Relaxed structures: amorphous SiO2/HfO2 with an oxide layer of 50% Be and 50% Sc

Each slab has the added oxide between SiO2 below and HfO2 above. Learned potentials melted, quenched and relaxed it. DFT then relaxed only its middle, for up to 12 steps.

A slab (Be4Hf24O106Sc4Si24), relaxed in r2SCAN:
162
Lattice="10.5 0 0 0 10.5 0 0 0 28" pbc="T T F"
O 7.549 8.555 5.154
O 9.002 6.321 5.335
O 10.416 8.448 5.291
O 5.518 10.246 5.498
O 6.22 2.295 5.686
Si 8.935 7.883 5.695
O 3.552 1.296 5.796
O 8.865 1.651 5.879
O 2.024 6.709 5.948
O 2.268 9.375 5.907
O 0.997 1.225 6.024
O 8.237 4.099 6.145
O 0.493 4.634 6.094
Si 5.123 1.172 6.176
Si 1.264 8.144 6.195
Si 6.49 9.203 6.233
Si 2.34 0.419 6.43
Si 7.66 2.62 6.398
Si 9.44 5.14 6.364
Si 10.136 1.412 6.849
Si 1.809 5.321 6.814
O 3.163 4.462 7.117
O 5.609 8.139 7.089
O 8.773 8.165 7.304
O 7.305 10.165 7.281
O 9.89 0.076 7.727
O 0.75 8.021 7.744
O 5.156 1.197 7.814
O 9.471 5.821 7.841
O 10.246 2.674 7.878
O 2.434 0.303 8.04
O 7.465 2.416 8.002
Si 8.641 9.618 8.006
O 1.423 5.681 8.367
O 5.323 3.706 8.514
Si 4.047 4.688 8.509
O 4.529 6.225 8.52
Si 0.167 6.698 8.54
Si 5.025 7.752 8.565
Si 6.013 2.256 8.711
O 3.753 8.69 8.981
Si 2.895 9.976 9.33
Si 10.206 2.82 9.504
O 8.511 9.556 9.601
O 6.17 7.826 9.658
O 3.278 4.459 9.915
O 9.957 4.316 10
O 10.162 6.897 10.049
O 3.803 0.439 10.242
O 1.114 2.362 10.196
O 1.717 9.307 10.249
O 5.938 1.91 10.303
O 9.016 1.987 10.271
O 7.738 5.743 10.399
Be 7.121 7.088 10.516
Si 9.289 5.597 10.693
Si 5.171 0.67 11.032
Si 7.824 9.619 11.049
O 6.267 9.999 10.998
O 2.511 6.776 11.093
Si 2.962 5.199 11.324
Si 1.973 8.238 11.445
O 7.898 8.107 11.672
Si 1.35 2.742 11.78
Si 8.988 1.759 11.879
O 1.7 4.332 11.935
O 8.629 0.167 12.024
O 4.247 5.215 12.277
O 9.569 5.701 12.287
O 0.659 8.225 12.395
O 2.508 1.92 12.499
O 10.43 2.217 12.49
O 4.749 0.577 12.614
O 2.915 9.07 12.569
O 7.874 2.621 12.711
Sc 9.329 7.447 12.947
Be 4.357 9.566 12.961
Be 4.804 4.596 13.497
Sc 3.702 1.776 13.992
O 6.374 4.541 14.014
Hf 1.376 9.49 14.005
Si 7.115 3.042 14.063
O 4.985 8.864 14.113
O 9.911 9.089 14.263
O 3.969 3.695 14.433
O 6.083 1.891 14.577
O 2.118 0.669 14.957
O 8.394 6.693 15.069
O 8.016 3.303 15.43
O 1.83 8.278 15.372
O 7.506 9.423 15.656
Hf 5.659 8.749 15.845
Hf 7.218 5.243 15.943
Hf 9.112 8.422 15.906
Be 4.169 3.819 15.95
Sc 6.64 1.794 16.535
O 5.946 6.755 16.595
O 5.464 0.108 16.747
O 3.382 2.51 16.748
O 5.716 3.623 16.746
Sc 1.704 1.466 16.796
O 3.645 5.13 16.76
O 0.021 9.959 16.818
O 0.53 3.328 16.944
O 0.094 6.974 16.955
O 3.908 8.524 17.075
Hf 1.728 8.552 17.334
Hf 1.725 5.06 17.455
O 8.369 5.079 17.671
O 8.347 1.555 17.849
O 8.472 8.482 18.004
O 2.485 10.441 17.951
Hf 4.492 6.765 18.206
O 2.438 6.854 18.237
Hf 9.601 3.182 18.316
Hf 4.378 3.42 18.444
Hf 4.427 10.215 18.415
Hf 9.392 6.713 18.511
Hf 9.462 10.301 18.473
O 2.564 4.081 18.822
O 0.199 1.5 18.892
O 5.263 1.578 18.904
O 0.119 5.037 18.95
O 5.395 5.093 18.988
O 5.419 8.496 18.997
O 0.317 8.597 19.012
O 4.25 3.269 20.605
O 9.503 3.273 20.595
O 4.252 6.766 20.605
O 9.503 6.765 20.595
O 4.256 10.266 20.603
O 9.506 10.265 20.595
O 1.53 3.261 20.797
O 6.777 3.265 20.8
O 1.53 6.761 20.799
O 6.779 6.764 20.801
O 1.533 10.262 20.794
O 6.78 10.264 20.796
Hf 0.42 1.51 21.079
Hf 5.668 1.513 21.089
Hf 0.417 5.011 21.082
Hf 5.665 5.015 21.09
Hf 0.42 8.51 21.08
Hf 5.668 8.515 21.088
Hf 3.001 3.26 22.189
Hf 8.255 3.264 22.183
Hf 3.002 6.76 22.189
Hf 8.256 6.762 22.184
Hf 3.003 10.26 22.186
Hf 8.257 10.263 22.181
O 9.55 1.516 22.549
O 1.856 1.509 22.61
O 4.298 1.514 22.56
O 7.111 1.513 22.61
O 1.855 5.009 22.612
O 4.296 5.015 22.563
O 7.108 5.014 22.613
O 9.549 5.016 22.556
O 1.856 8.512 22.611
O 4.298 8.513 22.56
O 7.11 8.515 22.611
O 9.55 8.513 22.551

A slab (Be4Hf24O106Sc4Si24), relaxed in r2SCAN:
162
Lattice="10.5 0 0 0 10.5 0 0 0 28" pbc="T T F"
O 5.884 4.93 5.207
O 6.747 2.186 5.293
O 7.482 9.965 5.359
O 4.007 6.961 5.491
O 6.456 7.503 5.505
O 4.28 2.982 5.656
O 2.08 8.963 5.699
O 2.395 1.121 5.775
O 1.597 6.34 5.829
Si 5.82 3.424 5.863
O 1.711 3.65 5.859
Si 5.43 6.338 5.934
Si 7.099 0.85 6.159
Si 2.645 7.499 6.181
O 8.898 7.745 6.218
Si 7.484 8.54 6.171
Si 2.865 2.581 6.296
O 9.919 5.189 6.278
Si 1.023 4.974 6.47
Si 1.762 10.338 6.53
O 0.201 0.15 6.859
O 5.765 0.5 7.059
Si 9.241 6.435 7.108
O 8.332 1.097 7.179
O 6.34 3.605 7.403
O 5.428 6.012 7.55
O 7.07 8.876 7.719
O 7.943 5.783 7.799
O 2.886 7.628 7.785
O 3.097 2.569 7.895
Si 9.657 0.679 7.989
O 2.472 10.2 7.973
O 1.308 4.886 8.072
Si 6.574 5.019 8.186
O 10.321 6.966 8.229
Si 6.027 9.979 8.309
Si 3.154 8.936 8.707
O 10.076 2.051 8.784
O 4.735 9.194 8.837
O 9.554 9.938 9.04
Si 0.451 5.765 9.172
O 6.795 0.217 9.509
Si 3.288 2.741 9.463
O 6.336 5.091 9.786
O 3.979 4.118 9.937
O 4.184 1.506 10.047
O 9.775 4.957 9.966
O 1.834 2.767 10.107
O 2.486 8.758 10.138
Si 0.394 2.099 10.237
O 1.405 6.395 10.292
Si 9.965 9.941 10.614
Si 5.036 5.011 10.749
O 0.596 0.583 10.783
Si 1.543 7.818 11.034
Si 7.065 10.315 11.045
O 0.099 8.566 11.194
O 4.306 6.357 11.295
O 10.212 2.907 11.436
O 8.632 10.392 11.413
Si 9.462 4.344 11.475
O 6.465 8.906 11.51
Si 4.494 1.034 11.558
O 7.928 3.829 11.766
O 6.114 0.903 11.871
O 3.916 10.105 12.09
O 5.479 4.329 12.177
O 2.264 7.542 12.454
O 9.885 5.344 12.637
O 3.705 1.922 12.654
Si 3.624 6.709 12.752
Si 6.929 4.098 13.01
Hf 5.562 9.267 13.261
Be 3.236 0.428 13.399
O 4.651 7.559 13.703
Sc 4.113 3.558 13.838
O 3.373 5.467 13.754
Be 9.024 5.766 13.815
O 7.505 5.331 13.877
O 6.334 2.95 14.004
Be 0.435 10.029 14.072
O 1.905 0.024 14.165
O 9.896 0.713 14.168
O 7.184 9.575 14.244
O 4.427 0.014 14.505
O 10.245 8.852 14.755
O 2.594 2.783 14.856
Sc 0.75 1.812 15.231
O 9.421 6.389 15.173
Hf 8.663 10.047 15.399
O 4.721 4.213 15.714
Be 10.288 7.605 15.652
Hf 4.099 6.269 15.847
O 2.878 8.013 15.922
Hf 3.216 9.948 15.931
Sc 6.315 2.819 16.054
O 6.066 6.887 16.217
O 0.728 3.369 16.541
O 7.675 4.04 16.511
Hf 7.918 5.934 16.483
O 7.204 0.881 16.615
O 9.949 0.764 16.727
O 2.09 0.958 16.655
O 2.635 5.27 16.694
Hf 2.899 3.3 16.76
O 8.321 8.434 16.78
O 0.361 7.813 17.112
O 4.587 2.105 17.183
O 4.704 9.694 17.33
O 9.466 5.75 17.869
O 4.188 6.988 17.908
Sc 2.185 7.531 17.978
Hf 5.877 7.957 18.011
Hf 0.874 0.792 18.287
Hf 5.53 0.802 18.31
Hf 8.492 1.028 18.269
Hf 0.234 4.291 18.29
Hf 9.35 7.927 18.444
O 7.348 6.699 18.553
O 9.76 2.466 18.685
O 1.923 2.653 18.704
O 1.936 9.604 18.695
O 6.925 2.238 18.76
O 6.903 9.747 18.788
O 9.643 9.894 18.804
O 1.504 5.916 18.857
O 0.453 0.861 20.39
O 5.704 0.858 20.392
O 0.449 4.348 20.4
O 5.7 4.348 20.394
O 0.451 7.847 20.389
O 5.702 7.848 20.387
O 2.977 0.851 20.581
O 8.227 0.854 20.588
O 2.973 4.347 20.594
O 8.225 4.351 20.597
O 2.973 7.845 20.578
O 8.224 7.852 20.585
Hf 1.857 2.598 20.88
Hf 7.109 2.602 20.882
Hf 1.857 6.095 20.879
Hf 7.109 6.1 20.876
Hf 1.861 9.598 20.867
Hf 7.112 9.602 20.875
Hf 4.443 0.848 21.971
Hf 9.697 0.852 21.974
Hf 4.444 4.346 21.977
Hf 9.693 4.35 21.983
Hf 4.442 7.845 21.966
Hf 9.693 7.851 21.972
O 5.733 6.099 22.343
O 0.485 9.602 22.334
O 5.733 9.599 22.339
O 0.485 2.598 22.354
O 3.294 2.594 22.406
O 5.733 2.6 22.351
O 8.545 2.6 22.41
O 0.483 6.103 22.351
O 3.295 6.101 22.402
O 8.543 6.106 22.405
O 3.294 9.596 22.392
O 8.546 9.601 22.403

A slab (Be4Hf24O106Sc4Si24), relaxed in r2SCAN:
162
Lattice="10.5 0 0 0 10.5 0 0 0 28" pbc="T T F"
O 0.84 8.941 5.193
O 9.098 7.178 5.435
O 5.346 7.885 5.512
O 3.725 9.862 5.456
O 6.382 10.398 5.646
O 8.989 4.465 5.697
O 1.665 0.791 5.759
O 8.192 1.866 5.852
O 2.261 3.598 5.924
O 4.191 5.452 5.888
O 6.791 5.821 5.912
Si 2.143 9.735 5.897
Si 9.937 8.491 5.972
Si 5.168 9.394 6.079
O 8.937 9.77 6.061
Si 8.383 5.905 6.182
Si 5.375 6.476 6.31
Si 7.77 0.373 6.36
Si 1.586 2.216 6.522
Si 9.028 3.075 6.549
O 0.037 2.566 6.728
Si 2.922 4.879 6.716
O 1.899 6.135 6.955
O 2.336 8.826 7.258
O 10.449 7.977 7.426
Si 1.474 7.513 7.734
O 5.347 9.317 7.708
O 8.534 5.994 7.807
O 2.355 1.893 7.908
O 5.153 6.781 7.907
O 7.542 0.557 7.956
O 8.458 3.424 8.047
O 3.437 4.273 8.146
Si 5.214 8.133 8.823
Si 8.52 4.809 8.917
Si 2.932 2.97 8.961
O 1.683 7.383 9.336
Si 7.155 10.117 9.313
O 6.705 8.51 9.43
O 4.119 2.248 9.718
O 9.864 4.511 9.828
O 7.234 5.106 9.834
O 3.995 8.418 9.811
O 1.61 9.926 9.929
O 5.924 0.378 9.993
O 0.179 1.78 9.997
O 1.863 3.646 9.987
Si 2.429 8.523 10.234
O 8.406 10.125 10.383
Si 0.344 3.362 10.45
Si 5.337 1.717 10.616
O 6.503 2.806 10.707
Si 1.005 0.628 10.816
Si 6.434 4.404 11.079
O 4.949 4.871 11.36
O 2.162 1.261 11.707
O 2.372 8.383 11.817
Si 8.865 10.076 11.919
O 10.396 0.2 11.96
O 4.729 1.302 12.062
O 0.159 3.397 12.075
Be 3.781 4.819 12.348
O 7.399 4.638 12.358
O 9.056 8.621 12.581
Si 3.326 1.792 12.697
O 3.169 3.415 12.848
O 2.978 6.011 12.831
O 8.132 0.623 12.928
Si 2.363 7.427 13.143
O 0.718 7.044 13.227
Sc 9.853 1.845 13.422
Sc 10.49 4.91 13.488
O 6.509 2.563 13.724
O 8.992 6.305 13.746
Si 9.804 7.717 13.703
Be 6.788 1.103 13.762
Si 7.378 3.869 13.792
O 8.972 3.538 14.092
O 3.101 1.36 14.225
O 2.734 8.283 14.425
O 6.24 0.331 14.923
O 0.262 1.186 14.918
Hf 2.807 3.208 15.047
O 0.981 4.296 15.026
O 6.828 4.835 14.969
O 4.144 4.571 15.065
O 9.839 8.304 15.196
O 6.499 8.014 15.277
Sc 7.787 6.529 15.369
Be 6.605 9.501 15.471
Be 2.898 9.145 15.638
O 4.176 2.556 16.555
Hf 5.327 4.488 16.608
O 4.129 9.403 16.583
O 1.672 9.57 16.643
O 9.392 6.057 16.685
Sc 5.594 1.077 16.823
Hf 0.459 0.979 16.857
O 1.725 2.761 16.87
O 4.235 6.369 16.867
O 6.676 2.813 16.951
O 6.725 6.153 17.095
O 1.41 6.258 17.056
Hf 0.214 7.958 17.118
O 6.716 9.708 17.053
Hf 0.323 4.433 17.217
O 9.671 2.472 17.282
Hf 5.475 7.884 17.259
O 9.687 10.066 17.439
Hf 3.094 2.614 18.422
Hf 8.021 2.854 18.438
O 4.1 4.393 18.374
Hf 2.949 6.207 18.414
Hf 2.975 9.687 18.405
O 4.218 0.873 18.479
Hf 8.182 6.101 18.497
O 9.3 7.857 18.522
Hf 8.078 9.607 18.506
O 9.399 4.494 18.672
O 1.609 0.916 18.77
O 4.093 8.002 18.788
O 1.54 8.072 18.846
O 7.244 0.982 18.891
O 1.599 4.423 18.867
O 6.819 7.941 18.923
O 6.884 4.471 18.986
O 2.788 2.705 20.573
O 8.037 2.716 20.565
O 2.79 6.211 20.572
O 8.04 6.202 20.565
O 2.786 9.708 20.573
O 8.034 9.704 20.564
O 0.262 2.71 20.759
O 5.51 2.71 20.759
O 0.265 6.21 20.764
O 5.513 6.208 20.757
O 0.26 9.71 20.759
O 5.509 9.71 20.76
Hf 6.626 0.959 21.048
Hf 6.629 7.959 21.047
Hf 1.379 0.959 21.055
Hf 1.382 4.459 21.055
Hf 6.633 4.459 21.05
Hf 1.381 7.96 21.057
Hf 9.295 2.709 22.149
Hf 9.293 9.707 22.148
Hf 4.048 2.707 22.155
Hf 4.05 6.207 22.153
Hf 9.294 6.207 22.151
Hf 4.044 9.707 22.156
O 2.753 0.958 22.527
O 8.003 0.96 22.513
O 2.759 4.46 22.525
O 8.006 4.461 22.526
O 2.756 7.96 22.528
O 8.004 7.956 22.517
O 5.196 0.959 22.58
O 10.443 0.958 22.577
O 5.2 4.458 22.578
O 10.447 4.457 22.579
O 5.199 7.957 22.576
O 10.445 7.96 22.58

A slab (Be4Hf24O106Sc4Si24), relaxed in r2SCAN:
162
Lattice="10.5 0 0 0 10.5 0 0 0 28" pbc="T T F"
O 9.739 0.756 5.06
O 1.187 9.284 5.19
O 9.006 8.667 5.388
O 8.738 3.546 5.487
O 8.251 6.157 5.472
Si 10.173 9.781 5.646
O 2.245 6.961 5.847
O 3.973 8.956 5.789
O 6.047 0.08 5.905
Si 9.345 2.083 5.971
O 5.645 2.652 5.997
O 3.972 4.904 5.996
O 6.487 8.022 6.058
Si 2.411 8.58 6.062
Si 8.047 7.609 6.185
Si 8.325 4.835 6.409
O 3.032 2.526 6.515
Si 5.438 9.182 6.465
O 0.265 2.458 6.637
Si 4.377 3.445 6.628
Si 6.451 1.424 6.709
O 8.058 1.578 6.831
Si 2.793 5.747 6.775
O 1.712 4.614 7.247
Si 1.647 2.975 7.269
O 6.914 4.845 7.256
O 10.213 9.863 7.268
O 9.506 5.06 7.521
O 2.159 9.079 7.598
O 8.411 7.379 7.794
O 3.34 6.514 8.088
O 5.422 9.258 8.108
O 5.941 1.275 8.242
O 4.755 3.789 8.189
O 0.404 7.352 8.191
Si 0.667 8.96 8.211
Si 9.608 6.411 8.42
Si 6.05 4.673 8.637
O 1.731 2.239 8.699
Si 5.16 0.069 9.044
O 5.654 6.194 9.053
O 3.599 0.449 9.314
Si 4.105 6.423 9.492
O 0.555 9.385 9.743
Si 2.58 1.598 9.924
O 6.749 4.178 10.037
O 9.541 6.162 9.98
O 3.903 7.801 10.306
O 3.637 5.254 10.445
O 5.894 10.229 10.451
O 3.455 2.545 10.818
O 1.366 1.006 10.938
O 10.143 3.785 11.141
Si 1.076 9.92 11.164
Si 9.742 5.282 11.304
Si 6.912 4.444 11.643
O 2.455 9.334 11.706
Si 3.509 8.134 11.833
O 8.206 5.451 11.925
Sc 3.652 4.064 11.951
Si 6.095 9.731 11.965
O 7.657 9.128 12.129
O 7.091 2.916 12.183
O 10.379 9.539 12.212
Be 8.907 10.152 12.292
O 0.034 6.302 12.38
O 4.95 8.668 12.464
O 5.812 5.184 12.592
Sc 10.302 2.582 12.738
O 1.86 4.446 12.742
O 2.767 6.938 12.664
O 6.08 0.52 12.92
Sc 8.589 7.427 12.998
O 9.137 0.915 13.064
Si 6.152 2.093 13.234
Si 1.529 5.959 13.184
O 4.67 2.753 13.292
O 9.259 3.654 14.009
Be 6.228 5.652 14.101
O 0.872 1.646 14.187
O 7.486 6.635 14.425
O 9.301 8.564 14.469
O 1.907 9.497 14.471
Hf 0.023 10.316 14.476
O 1.246 6.102 14.74
O 6.643 2.318 14.77
Sc 4.506 3.07 15.311
O 5.467 5.063 15.316
Hf 8.508 2.789 15.523
O 2.594 3.83 15.487
O 3.315 1.084 15.632
O 9.088 0.786 15.814
Be 1.637 5.108 15.822
Si 2.578 10.112 15.812
Hf 1.57 2.211 16.02
Hf 8.567 7.582 16.132
O 1.074 0.11 16.463
O 10.331 3.087 16.574
O 3.436 9.156 16.793
O 7.566 3.923 16.966
O 10.19 7.928 17.15
O 7.626 9.074 17.072
O 4.992 3.072 17.214
O 1.097 5.188 17.282
Hf 5.783 5.272 17.307
O 7.529 6.536 17.531
Hf 8.718 0.357 17.746
O 3.752 5.206 17.74
O 2.094 2.422 18.044
O 7.096 1.283 18.098
Be 2.288 5.704 18.197
O 5.296 7.156 18.317
Hf 0.349 3.65 18.522
Hf 3.816 8.549 18.641
O 9.465 1.968 18.693
Hf 3.741 3.428 18.693
O 2.206 7.205 18.714
Hf 7.621 3.078 18.803
Hf 7.005 8.154 18.778
Hf 0.639 8.46 18.803
O 5.844 4.292 19.23
O 5.598 9.516 19.224
O 9.191 9.455 19.212
O 2.119 9.714 19.219
O 9.14 4.476 19.272
O 2.083 4.561 19.377
O 0.387 3.192 20.892
O 3.912 3.193 20.895
O 7.4 3.19 20.898
O 0.402 8.443 20.89
O 3.922 8.444 20.888
O 7.412 8.442 20.893
O 0.403 0.47 21.084
O 3.907 0.472 21.081
O 7.406 0.472 21.09
O 0.404 5.718 21.09
O 3.91 5.719 21.091
O 7.406 5.721 21.096
Hf 2.154 4.612 21.375
Hf 5.657 4.606 21.384
Hf 9.152 4.606 21.381
Hf 2.156 9.861 21.368
Hf 5.658 9.857 21.372
Hf 9.153 9.857 21.374
Hf 0.399 1.944 22.475
Hf 3.904 1.942 22.476
Hf 7.402 1.944 22.483
Hf 0.408 7.195 22.477
Hf 3.913 7.197 22.476
Hf 7.41 7.197 22.483
O 2.146 3.242 22.842
O 2.163 8.495 22.84
O 2.153 0.802 22.893
O 5.649 0.797 22.899
O 9.154 0.797 22.901
O 5.651 3.24 22.861
O 9.145 3.24 22.859
O 9.161 6.05 22.905
O 2.159 6.056 22.899
O 5.657 6.052 22.907
O 5.663 8.494 22.851
O 9.158 8.493 22.853

A slab (Be4Hf24O106Sc4Si24), relaxed in r2SCAN:
162
Lattice="10.5 0 0 0 10.5 0 0 0 28" pbc="T T F"
O 0.157 7.94 5.236
O 8.508 2.124 5.269
O 2.84 7.321 5.319
O 8 7.351 5.28
O 0.565 1.267 5.423
O 2.162 9.77 5.433
O 5.884 2.443 5.508
O 5.411 6.386 5.484
O 3.276 1.653 5.64
O 7.429 4.682 5.637
O 9.048 9.944 5.635
Si 1.643 8.293 5.816
Si 9.534 1 5.902
Si 7.337 3.072 5.942
Si 9.2 8.319 5.886
Si 1.981 0.748 6.049
Si 6.974 6.236 5.955
Si 3.934 6.487 6.178
O 3.195 5.057 6.403
Si 4.66 1.943 6.458
O 4.979 0.571 7.274
O 1.437 8.235 7.413
O 9.583 1.3 7.505
O 4.41 3.12 7.547
O 9.196 7.953 7.489
O 7.467 2.858 7.55
O 7.012 6.582 7.557
O 4.149 7.168 7.62
O 1.915 0.639 7.694
Si 3.121 4.091 7.691
O 1.792 3.168 7.823
O 7.395 0.229 8.12
Si 8.22 1.629 8.308
Si 5.835 0.018 8.527
Si 8.152 7.243 8.517
Si 1.863 1.843 8.786
O 5.468 8.956 8.769
O 2.856 5.04 8.961
Si 1.46 8.214 9.004
Si 4.372 7.805 9.068
O 0.899 6.752 9.429
O 2.962 8.467 9.549
O 8.684 6.1 9.62
O 3.072 2.11 9.742
O 8.655 2.339 9.716
O 0.576 9.393 9.68
O 0.537 1.552 9.838
O 7.916 8.28 9.806
O 0.391 4.174 9.905
Si 1.549 5.347 9.88
O 5.662 0.682 9.999
O 4.687 6.642 10.147
Si 10.024 2.872 10.377
Si 0.71 0.054 10.784
Si 8.392 7.122 10.917
Be 3.031 1.752 11.208
O 2.234 0.345 11.268
O 2.294 5.549 11.298
Si 3.942 5.906 11.417
Si 5.501 0.426 11.62
O 4.614 4.45 11.704
O 7.165 6.672 11.852
O 4.582 1.801 11.998
O 9.98 2.906 11.954
O 9.618 7.41 11.984
O 4.466 9.737 12.018
O 10.244 10.495 11.99
Be 2.973 9.91 12.234
O 2.522 2.918 12.29
O 6.82 0.264 12.459
O 3.955 6.892 12.637
Si 4.124 3.252 12.686
Hf 0.824 3.701 13.147
O 0.156 5.48 13.429
Si 6.913 6.851 13.471
O 2.358 9.366 13.473
Be 7.319 9.705 13.459
Si 9.849 6.859 13.569
O 6.357 8.38 13.741
Sc 4.135 8.322 13.843
Sc 0.263 9.749 13.82
O 5.997 5.694 14.019
O 4.258 3.473 14.236
O 8.37 6.682 14.197
O 8.642 9.815 14.183
O 0.17 7.845 14.553
O 0.54 2.818 14.76
Sc 4.706 5.198 15.361
O 3.776 7.105 15.381
O 0.127 0.084 15.599
Be 8.987 10.184 15.628
O 8.581 0.992 16.514
Hf 0.04 1.93 16.471
O 2.995 4.289 16.616
O 5.529 1.209 16.814
O 5.651 3.74 16.816
O 5.872 6.289 16.782
Sc 0.32 7.998 16.842
O 8.849 9.017 16.78
O 2.05 1.626 16.933
O 9.019 3.44 16.931
O 2.195 9.176 16.893
O 5.547 8.826 17.034
Hf 3.883 2.464 17.177
O 9.305 6.528 17.235
Hf 7.221 2.346 17.256
Hf 7.372 7.574 17.345
Hf 3.661 7.766 17.281
O 1.708 6.701 17.47
Hf 2.267 5.026 18.337
O 0.101 1.046 18.391
Hf 9.063 4.898 18.358
Hf 5.654 5.088 18.436
Hf 5.494 10.309 18.403
Hf 9 10.286 18.439
Hf 1.987 10.495 18.381
O 3.795 0.996 18.628
O 3.959 6.242 18.616
O 7.281 0.975 18.722
O 0.425 4.16 18.761
O 7.351 6.195 18.805
O 0.25 9.008 18.774
O 3.91 3.646 18.888
O 7.309 3.675 18.856
O 7.348 8.915 18.896
O 3.795 9.034 18.935
O 2.09 4.888 20.541
O 5.587 4.895 20.539
O 9.088 4.889 20.536
O 2.09 10.136 20.54
O 5.588 10.144 20.537
O 9.085 10.14 20.538
O 2.087 2.359 20.733
O 5.587 2.367 20.731
O 9.088 2.362 20.733
O 2.087 7.609 20.734
O 5.588 7.617 20.738
O 9.088 7.612 20.728
Hf 0.339 3.476 21.023
Hf 3.837 3.48 21.022
Hf 7.338 3.48 21.02
Hf 0.338 8.726 21.02
Hf 3.836 8.729 21.024
Hf 7.338 8.73 21.02
Hf 2.087 0.89 22.125
Hf 5.587 0.894 22.121
Hf 9.086 0.891 22.122
Hf 2.087 6.14 22.126
Hf 5.587 6.143 22.125
Hf 9.087 6.142 22.12
O 3.837 2.039 22.549
O 7.336 2.041 22.546
O 0.337 4.846 22.494
O 3.838 4.847 22.497
O 7.338 4.848 22.494
O 0.335 7.288 22.549
O 7.34 7.29 22.547
O 0.336 10.096 22.491
O 3.839 10.098 22.498
O 7.338 10.098 22.495
O 0.337 2.037 22.552
O 3.835 7.289 22.552

A slab (Be4Hf24O106Sc4Si24), relaxed in r2SCAN:
162
Lattice="10.5 0 0 0 10.5 0 0 0 28" pbc="T T F"
O 2.934 7.616 5.012
O 2.021 5.082 5.165
O 2.283 10.496 5.38
O 10.009 3.853 5.531
O 4.697 5.555 5.57
Si 3.159 6.142 5.696
O 1.854 2.555 5.785
O 7.084 4.106 5.786
Si 2.674 8.983 5.894
Si 1.091 3.98 5.964
O 6.705 0.15 6.144
O 9.384 10.019 6.341
Si 2.622 1.268 6.364
O 4.266 1.364 6.351
Si 8.585 3.684 6.377
Si 6.032 5.204 6.46
O 4.204 9.258 6.471
O 8.49 2.088 6.721
O 6.965 6.523 6.713
O 1.292 8.655 6.725
Si 5.177 0.056 6.751
Si 8.154 0.487 6.872
O 9.471 7.399 6.944
Si 10.236 8.835 7.137
O 2.877 6.383 7.283
O 1.141 4.42 7.53
O 8.774 4.814 7.558
Si 8.352 6.4 7.576
O 2.164 1.002 7.924
O 5.543 4.683 7.934
Si 2.068 5.465 8.346
O 5.476 10.496 8.314
O 8.065 0.122 8.45
O 10.206 9.215 8.717
O 4.007 2.542 8.789
Si 4.648 3.996 9.129
O 8.151 6.803 9.096
Si 2.86 1.514 9.295
O 3.277 4.874 9.299
O 1.157 6.322 9.377
Si 9.072 10.071 9.559
Si 5.183 10.463 9.871
O 3.602 0.313 10.096
O 1.748 2.123 10.287
O 9.408 0.889 10.437
O 5.571 3.713 10.449
O 5.488 8.964 10.356
O 6.12 1.069 10.568
Si 8.362 7.393 10.562
O 8.364 9.023 10.557
Si 0.917 6.726 10.935
O 9.824 7.012 11.133
O 6.983 6.968 11.326
O 1.87 8.033 11.311
Si 5.995 2.449 11.442
Si 5.87 8.107 11.666
Si 9.017 1.741 11.771
Si 1.295 2.33 11.829
O 7.61 2.606 11.913
O 10.246 2.833 11.856
O 1.216 5.536 11.994
O 4.395 7.624 12.256
Si 2.936 8.418 12.48
O 4.952 2.173 12.613
O 2.379 3.232 12.621
O 1.356 1.006 12.795
O 6.513 8.978 12.836
O 3.544 9.882 12.93
O 9.077 0.734 13.029
Be 2.33 4.722 13.145
Be 0.125 5.092 13.105
O 9.175 5.032 13.308
Sc 3.358 1.419 13.534
O 6.202 4.512 13.582
O 3.562 5.459 13.773
O 2.309 7.948 13.904
Sc 7.865 9.929 14.034
O 1.123 4.953 14.306
Si 5.054 5.346 14.341
Sc 4.939 8.968 14.306
Hf 7.971 4 14.351
O 6.042 0.154 14.522
Hf 0.255 0.949 14.665
O 5.694 6.868 14.672
O 10.044 9.549 14.794
O 9.448 2.421 14.999
Hf 1.651 6.618 15.168
O 2.192 1.481 15.257
O 7.683 8.29 15.257
O 7.828 5.589 15.728
O 4.931 4.688 15.833
Si 6.96 6.974 15.897
O 7.233 3.083 16.108
O 4.345 9.55 16.094
O 8.026 0.121 16.167
O 4.844 2.06 16.22
O 0.155 7.176 16.381
Hf 5.984 0.429 16.519
Be 5.735 3.409 16.545
Hf 9.395 9.004 16.623
O 10.387 0.623 16.84
O 2.779 6.784 16.77
Hf 8.737 2.017 17.07
O 5.771 6.97 17.122
Hf 3.11 1.89 17.203
O 2.604 3.882 17.165
O 10.018 3.803 17.306
O 8.113 7.454 17.43
Sc 9.046 5.557 17.524
Hf 4.29 5.547 17.629
O 2.475 0.032 17.673
Be 3.732 9.507 17.653
O 6.992 1.411 18.069
O 5.48 3.986 18.052
O 5.402 9.781 18.181
O 0.223 8.921 18.31
Hf 1.52 7.357 18.45
Hf 1.149 4.049 18.535
Hf 0.68 0.379 18.784
Hf 6.532 8.081 18.752
O 1.76 2.153 18.911
O 2.665 5.565 18.933
O 0.073 5.853 18.897
O 3.225 8.478 18.886
O 4.338 1.692 18.96
O 9.579 1.842 18.984
O 7.971 4.91 19.115
O 7.835 9.523 19.115
O 5.135 6.11 19.668
Hf 6.156 0.52 19.781
Hf 6.185 4.164 19.915
O 7.605 7.263 20.291
O 2.064 0.123 20.478
O 6.939 2.449 20.487
O 5.591 8.815 20.479
O 10.075 0.098 20.601
O 1.699 3.979 20.603
O 1.918 7.239 20.618
Hf 3.275 1.987 20.74
Hf 8.881 1.844 20.892
O 4.324 3.805 20.892
Hf 3.218 5.6 20.917
Hf 8.914 5.667 20.858
O 9.961 7.457 20.855
Hf 3.506 9.024 20.926
O 9.57 3.763 21.097
O 4.502 0.447 21.164
O 7.574 0.26 21.261
Hf 8.577 8.966 21.263
O 7.005 5.179 21.637
Hf 6.132 7.043 21.716
O 4.136 7.19 21.978
Hf 0.882 0.196 22.191
Hf 0.706 3.811 22.297
Hf 0.821 7.349 22.316
O 2.095 2.028 22.403
O 10.09 1.846 22.585
O 2.087 5.454 22.626
O 10.111 5.637 22.638
O 2.175 9.075 22.556
O 7.407 8.17 22.668
O 10.148 9.107 22.741
